Relaxed structures from a DFT study of Ru(cyclo[CCHCHCHCH]) adsorbed on Ru(0001)

They can include metastable forms and reference structures, such as a clean host or a free molecule. Learned potentials proposed many of the starting structures, and made any amorphous part.

A slab (C5H4Ru65), relaxed in rev-vdW-DF2 with the first 32 atoms held:
74
Lattice="10.8425 0 0 -5.4212 9.3898 0 0 0 25" pbc="T T F"
Ru 0 1.565 6
Ru 2.711 1.565 6
Ru 5.421 1.565 6
Ru 8.132 1.565 6
Ru -1.355 3.912 6
Ru 1.355 3.912 6
Ru 4.066 3.912 6
Ru 6.777 3.912 6
Ru -2.711 6.26 6
Ru 0 6.26 6
Ru 2.711 6.26 6
Ru 5.421 6.26 6
Ru -4.066 8.607 6
Ru -1.355 8.607 6
Ru 1.355 8.607 6
Ru 4.066 8.607 6
Ru 1.355 0.783 8.138
Ru 4.066 0.783 8.138
Ru 6.777 0.783 8.138
Ru 9.487 0.783 8.138
Ru 0 3.13 8.138
Ru 2.711 3.13 8.138
Ru 5.421 3.13 8.138
Ru 8.132 3.13 8.138
Ru -1.355 5.477 8.138
Ru 1.355 5.477 8.138
Ru 4.066 5.477 8.138
Ru 6.777 5.477 8.138
Ru -2.711 7.825 8.138
Ru 0 7.825 8.138
Ru 2.711 7.825 8.138
Ru 5.421 7.825 8.138
Ru 1.354 8.611 10.25
Ru -0.007 1.555 10.26
Ru 2.728 1.571 10.257
Ru 5.421 1.561 10.276
Ru 8.142 1.556 10.269
Ru -1.351 3.908 10.266
Ru 1.366 3.907 10.268
Ru 4.074 3.906 10.281
Ru 6.781 3.902 10.278
Ru -2.704 6.258 10.271
Ru 0.002 6.258 10.258
Ru 2.716 6.264 10.275
Ru 5.42 6.252 10.267
Ru -4.057 8.615 10.257
Ru -1.352 8.603 10.265
Ru 4.069 8.601 10.274
Ru 4.082 0.765 12.323
Ru 6.738 0.788 12.327
Ru 5.423 3.128 12.331
Ru 8.109 3.118 12.325
Ru 2.743 3.151 12.334
Ru -1.361 5.5 12.318
Ru 1.361 5.511 12.324
Ru 6.781 5.474 12.326
Ru -2.712 7.805 12.326
Ru 0.017 7.821 12.333
Ru 1.364 0.781 12.353
Ru 9.475 0.826 12.447
Ru -0.001 3.165 12.363
Ru 4.051 5.465 12.358
Ru 5.545 7.734 12.39
Ru 2.594 7.777 12.389
Ru 4.138 8.22 14.195
C 10.28 0.67 14.487
C 0.903 0.934 14.477
C 9.616 1.955 14.529
C 1.072 2.374 14.499
C -0.215 3.014 14.544
H 2.004 2.875 14.783
H 8.588 2.111 14.863
H 1.62 0.264 14.958
H -0.383 4.003 14.97

A slab (C5H4Ru65), relaxed in rev-vdW-DF2 with the first 32 atoms held:
74
Lattice="10.8425 0 0 -5.4212 9.3898 0 0 0 25" pbc="T T F"
Ru 0 1.565 6
Ru 2.711 1.565 6
Ru 5.421 1.565 6
Ru 8.132 1.565 6
Ru -1.355 3.912 6
Ru 1.355 3.912 6
Ru 4.066 3.912 6
Ru 6.777 3.912 6
Ru -2.711 6.26 6
Ru 0 6.26 6
Ru 2.711 6.26 6
Ru 5.421 6.26 6
Ru -4.066 8.607 6
Ru -1.355 8.607 6
Ru 1.355 8.607 6
Ru 4.066 8.607 6
Ru 1.355 0.783 8.138
Ru 4.066 0.783 8.138
Ru 6.777 0.783 8.138
Ru 9.487 0.783 8.138
Ru 0 3.13 8.138
Ru 2.711 3.13 8.138
Ru 5.421 3.13 8.138
Ru 8.132 3.13 8.138
Ru -1.355 5.477 8.138
Ru 1.355 5.477 8.138
Ru 4.066 5.477 8.138
Ru 6.777 5.477 8.138
Ru -2.711 7.825 8.138
Ru 0 7.825 8.138
Ru 2.711 7.825 8.138
Ru 5.421 7.825 8.138
Ru -0.001 1.541 10.264
Ru 8.146 1.542 10.263
Ru 2.717 1.563 10.265
Ru 5.426 1.565 10.267
Ru -1.351 3.914 10.262
Ru 1.368 3.923 10.269
Ru 4.073 3.908 10.265
Ru 6.777 3.923 10.269
Ru -2.7 6.252 10.258
Ru 0.002 6.252 10.256
Ru 2.723 6.265 10.282
Ru 5.423 6.26 10.279
Ru -4.066 8.607 10.272
Ru -1.351 8.604 10.268
Ru 1.368 8.604 10.27
Ru 4.07 8.599 10.258
Ru 1.377 0.778 12.321
Ru 4.069 0.786 12.329
Ru 6.755 0.775 12.319
Ru 0.093 3.112 12.321
Ru 2.705 3.134 12.32
Ru 5.43 3.132 12.324
Ru 8.038 3.101 12.324
Ru 1.359 5.5 12.345
Ru 4.067 5.463 12.332
Ru 6.785 5.499 12.348
Ru -2.705 7.822 12.338
Ru -0.001 7.821 12.336
Ru 2.712 7.84 12.34
Ru 5.429 7.84 12.335
Ru -1.351 5.545 12.402
Ru 9.49 0.811 12.482
Ru -1.357 3.985 14.249
C 9.486 1.728 14.39
H 0.836 2.05 14.894
H 7.294 2.044 14.898
C -0.207 2.273 15.114
C 8.336 2.27 15.116
C -0.644 3.1 16.197
C 8.773 3.098 16.198
H -0.001 3.643 16.885
H 8.129 3.641 16.886

A slab (C5H4Ru65), relaxed in rev-vdW-DF2 with the first 32 atoms held:
74
Lattice="10.8425 0 0 -5.4212 9.3898 0 0 0 25" pbc="T T F"
Ru 0 1.565 6
Ru 2.711 1.565 6
Ru 5.421 1.565 6
Ru 8.132 1.565 6
Ru -1.355 3.912 6
Ru 1.355 3.912 6
Ru 4.066 3.912 6
Ru 6.777 3.912 6
Ru -2.711 6.26 6
Ru 0 6.26 6
Ru 2.711 6.26 6
Ru 5.421 6.26 6
Ru -4.066 8.607 6
Ru -1.355 8.607 6
Ru 1.355 8.607 6
Ru 4.066 8.607 6
Ru 1.355 0.783 8.138
Ru 4.066 0.783 8.138
Ru 6.777 0.783 8.138
Ru 9.487 0.783 8.138
Ru 0 3.13 8.138
Ru 2.711 3.13 8.138
Ru 5.421 3.13 8.138
Ru 8.132 3.13 8.138
Ru -1.355 5.477 8.138
Ru 1.355 5.477 8.138
Ru 4.066 5.477 8.138
Ru 6.777 5.477 8.138
Ru -2.711 7.825 8.138
Ru 0 7.825 8.138
Ru 2.711 7.825 8.138
Ru 5.421 7.825 8.138
Ru 2.724 1.557 10.249
Ru 8.149 1.55 10.244
Ru 0.018 6.264 10.248
Ru -0.003 1.581 10.291
Ru 5.425 1.561 10.26
Ru -1.357 3.909 10.269
Ru 1.358 3.898 10.284
Ru 4.072 3.911 10.255
Ru 6.79 3.906 10.27
Ru -2.702 6.258 10.264
Ru 2.725 6.256 10.275
Ru 5.437 6.258 10.276
Ru -4.064 8.604 10.27
Ru -1.345 8.604 10.269
Ru 1.359 8.604 10.252
Ru 4.072 8.596 10.276
Ru 9.47 0.739 12.331
Ru 1.347 0.756 12.314
Ru 4.068 0.783 12.325
Ru 6.783 0.785 12.33
Ru 5.412 3.12 12.328
Ru 4.119 5.485 12.317
Ru -2.706 7.837 12.33
Ru -0.001 7.842 12.326
Ru 2.706 7.841 12.32
Ru 5.431 7.828 12.329
Ru 7.986 3.025 12.376
Ru 2.743 3.114 12.39
Ru 1.368 5.505 12.373
Ru 6.793 5.451 12.368
Ru -1.346 5.654 12.374
Ru 0.033 3.085 12.467
C 1.738 3.683 14.052
Ru -1.727 4.191 14.118
C 0.656 2.878 14.61
C 1.589 5.029 14.606
H 2.405 5.748 14.724
H 0.724 1.8 14.78
C -0.133 3.743 15.505
C 0.453 5.038 15.471
H 0.155 5.881 16.094
H -0.733 3.37 16.346

A slab (C5H4Ru65), relaxed in rev-vdW-DF2 with the first 32 atoms held:
74
Lattice="10.8425 0 0 -5.4212 9.3898 0 0 0 25" pbc="T T F"
Ru 0 1.565 6
Ru 2.711 1.565 6
Ru 5.421 1.565 6
Ru 8.132 1.565 6
Ru -1.355 3.912 6
Ru 1.355 3.912 6
Ru 4.066 3.912 6
Ru 6.777 3.912 6
Ru -2.711 6.26 6
Ru 0 6.26 6
Ru 2.711 6.26 6
Ru 5.421 6.26 6
Ru -4.066 8.607 6
Ru -1.355 8.607 6
Ru 1.355 8.607 6
Ru 4.066 8.607 6
Ru 1.355 0.783 8.138
Ru 4.066 0.783 8.138
Ru 6.777 0.783 8.138
Ru 9.487 0.783 8.138
Ru 0 3.13 8.138
Ru 2.711 3.13 8.138
Ru 5.421 3.13 8.138
Ru 8.132 3.13 8.138
Ru -1.355 5.477 8.138
Ru 1.355 5.477 8.138
Ru 4.066 5.477 8.138
Ru 6.777 5.477 8.138
Ru -2.711 7.825 8.138
Ru 0 7.825 8.138
Ru 2.711 7.825 8.138
Ru 5.421 7.825 8.138
Ru -1.348 3.916 10.25
Ru 0.027 6.272 10.236
Ru 4.067 8.598 10.244
Ru -0.001 1.555 10.282
Ru 2.709 1.558 10.273
Ru 5.427 1.554 10.267
Ru 8.148 1.558 10.284
Ru 1.366 3.917 10.258
Ru 4.068 3.905 10.271
Ru 6.768 3.924 10.264
Ru -2.703 6.251 10.281
Ru 2.712 6.257 10.266
Ru 5.423 6.266 10.257
Ru -4.061 8.6 10.288
Ru -1.357 8.598 10.274
Ru 1.373 8.618 10.283
Ru 1.394 0.729 12.333
Ru 4.05 0.764 12.34
Ru 6.745 0.761 12.327
Ru 2.732 3.13 12.32
Ru 5.374 3.118 12.328
Ru -1.185 5.447 12.343
Ru 1.362 5.504 12.325
Ru 4.073 5.468 12.332
Ru 0.015 7.833 12.335
Ru 2.712 7.83 12.33
Ru 5.408 7.844 12.337
Ru 9.495 0.81 12.436
Ru 8.096 3.129 12.373
Ru 0.018 3.155 12.361
Ru 6.6 5.427 12.379
Ru -2.708 7.903 12.412
C 9.43 2.072 14.07
Ru -2.649 5.755 14.068
C 8.232 2.743 14.567
C -0.277 2.861 14.571
H 7.295 2.224 14.781
H 0.721 2.454 14.752
C -2.201 3.925 15.348
C -0.786 3.959 15.341
H -0.167 4.651 15.912
H 8.038 4.339 16.168

A slab (C5H4Ru65), relaxed in rev-vdW-DF2 with the first 32 atoms held:
74
Lattice="10.8425 0 0 -5.4212 9.3898 0 0 0 25" pbc="T T F"
Ru 0 1.565 6
Ru 2.711 1.565 6
Ru 5.421 1.565 6
Ru 8.132 1.565 6
Ru -1.355 3.912 6
Ru 1.355 3.912 6
Ru 4.066 3.912 6
Ru 6.777 3.912 6
Ru -2.711 6.26 6
Ru 0 6.26 6
Ru 2.711 6.26 6
Ru 5.421 6.26 6
Ru -4.066 8.607 6
Ru -1.355 8.607 6
Ru 1.355 8.607 6
Ru 4.066 8.607 6
Ru 1.355 0.783 8.138
Ru 4.066 0.783 8.138
Ru 6.777 0.783 8.138
Ru 9.487 0.783 8.138
Ru 0 3.13 8.138
Ru 2.711 3.13 8.138
Ru 5.421 3.13 8.138
Ru 8.132 3.13 8.138
Ru -1.355 5.477 8.138
Ru 1.355 5.477 8.138
Ru 4.066 5.477 8.138
Ru 6.777 5.477 8.138
Ru -2.711 7.825 8.138
Ru 0 7.825 8.138
Ru 2.711 7.825 8.138
Ru 5.421 7.825 8.138
Ru -1.35 3.919 10.245
Ru 4.07 3.918 10.243
Ru 0.004 1.568 10.267
Ru 2.715 1.569 10.266
Ru 5.433 1.558 10.266
Ru 8.129 1.559 10.272
Ru 1.362 3.907 10.268
Ru 6.782 3.907 10.275
Ru -2.716 6.257 10.275
Ru 0.013 6.263 10.275
Ru 2.71 6.261 10.277
Ru 5.44 6.256 10.278
Ru -4.061 8.607 10.261
Ru -1.351 8.603 10.277
Ru 1.361 8.598 10.268
Ru 4.074 8.604 10.278
Ru 1.357 0.784 12.327
Ru 4.062 0.784 12.335
Ru 9.488 0.789 12.337
Ru -0.009 3.135 12.334
Ru 2.719 3.133 12.334
Ru -1.316 5.497 12.321
Ru 1.355 5.466 12.331
Ru 4.032 5.493 12.321
Ru -2.696 7.845 12.333
Ru -0.002 7.829 12.333
Ru 2.719 7.83 12.332
Ru 5.413 7.844 12.334
Ru 6.777 0.792 12.363
Ru 5.298 3.04 12.375
Ru 8.253 3.049 12.376
Ru 6.78 5.601 12.436
Ru 6.77 3.623 14.181
C 6.758 5.697 14.518
H 4.549 5.439 15.001
H -1.888 5.454 15.05
C -2.929 5.227 15.278
C 5.588 5.218 15.25
C 6.024 4.361 16.293
C 7.459 4.367 16.31
H 5.385 3.795 16.968
H 8.085 3.807 17

A slab (C5H4Ru65), relaxed in rev-vdW-DF2 with the first 32 atoms held:
74
Lattice="10.8425 0 0 -5.4212 9.3898 0 0 0 25" pbc="T T F"
Ru 0 1.565 6
Ru 2.711 1.565 6
Ru 5.421 1.565 6
Ru 8.132 1.565 6
Ru -1.355 3.912 6
Ru 1.355 3.912 6
Ru 4.066 3.912 6
Ru 6.777 3.912 6
Ru -2.711 6.26 6
Ru 0 6.26 6
Ru 2.711 6.26 6
Ru 5.421 6.26 6
Ru -4.066 8.607 6
Ru -1.355 8.607 6
Ru 1.355 8.607 6
Ru 4.066 8.607 6
Ru 1.355 0.783 8.138
Ru 4.066 0.783 8.138
Ru 6.777 0.783 8.138
Ru 9.487 0.783 8.138
Ru 0 3.13 8.138
Ru 2.711 3.13 8.138
Ru 5.421 3.13 8.138
Ru 8.132 3.13 8.138
Ru -1.355 5.477 8.138
Ru 1.355 5.477 8.138
Ru 4.066 5.477 8.138
Ru 6.777 5.477 8.138
Ru -2.711 7.825 8.138
Ru 0 7.825 8.138
Ru 2.711 7.825 8.138
Ru 5.421 7.825 8.138
Ru -2.708 6.261 10.246
Ru 0.008 6.261 10.243
Ru 0.005 1.571 10.28
Ru 2.719 1.563 10.268
Ru 5.425 1.565 10.268
Ru 8.138 1.569 10.273
Ru -1.35 3.894 10.252
Ru 1.362 3.915 10.263
Ru 4.072 3.909 10.265
Ru 6.781 3.915 10.265
Ru 2.721 6.265 10.268
Ru 5.425 6.263 10.269
Ru -4.06 8.603 10.275
Ru -1.351 8.611 10.268
Ru 1.36 8.604 10.275
Ru 4.071 8.599 10.279
Ru 1.343 0.804 12.325
Ru 4.072 0.815 12.323
Ru 6.792 0.803 12.328
Ru 2.699 3.134 12.334
Ru 5.431 3.13 12.332
Ru -1.35 5.528 12.315
Ru 1.405 5.481 12.321
Ru 4.066 5.475 12.326
Ru 6.739 5.475 12.323
Ru 2.74 7.835 12.325
Ru 5.395 7.839 12.325
Ru 9.489 0.774 12.354
Ru 0.121 3.08 12.413
Ru 8.011 3.074 12.415
Ru -2.71 7.826 12.409
Ru 0.003 7.826 12.409
Ru -1.356 3.762 14.164
C -1.362 5.796 14.389
C -2.535 6.691 14.471
C -0.188 6.688 14.477
C -2.097 8.053 14.577
C -0.623 8.05 14.58
H 0.807 6.346 14.774
H -3.531 6.35 14.771
H -2.686 8.853 15.025
H -0.032 8.851 15.026
